Relaxed structures: AuAl with Pt on 4 of 12 Au sites

The cell and atoms relaxed within their starting symmetry. The learned potential PET-MAD chose the sites of any additives.

The crystal (Al12Au8Pt4), relaxed in r2SCAN:
{"group": "P-1", "cell": {"a": 6.906, "b": 7.251, "c": 9.289, "alpha": 112.84, "beta": 98.2, "gamma": 104.33}, "sites": [["Al", "2i", 0.0561, 0.0659, 0.3853], ["Al", "2i", 0.1491, 0.5802, 0.3307], ["Al", "2i", 0.1911, 0.4192, 0.9872], ["Al", "2i", 0.2852, 0.9317, 0.9499], ["Al", "2i", 0.3909, 0.0935, 0.7236], ["Al", "2i", 0.4869, 0.5715, 0.6743], ["Au", "2i", 0.1385, 0.191, 0.148], ["Au", "2i", 0.15, 0.692, 0.6428], ["Au", "2i", 0.1916, 0.8105, 0.1773], ["Au", "2i", 0.4777, 0.1881, 0.4778], ["Pt", "2i", 0.1775, 0.3113, 0.683], ["Pt", "2i", 0.4813, 0.6912, 0.9744]]}
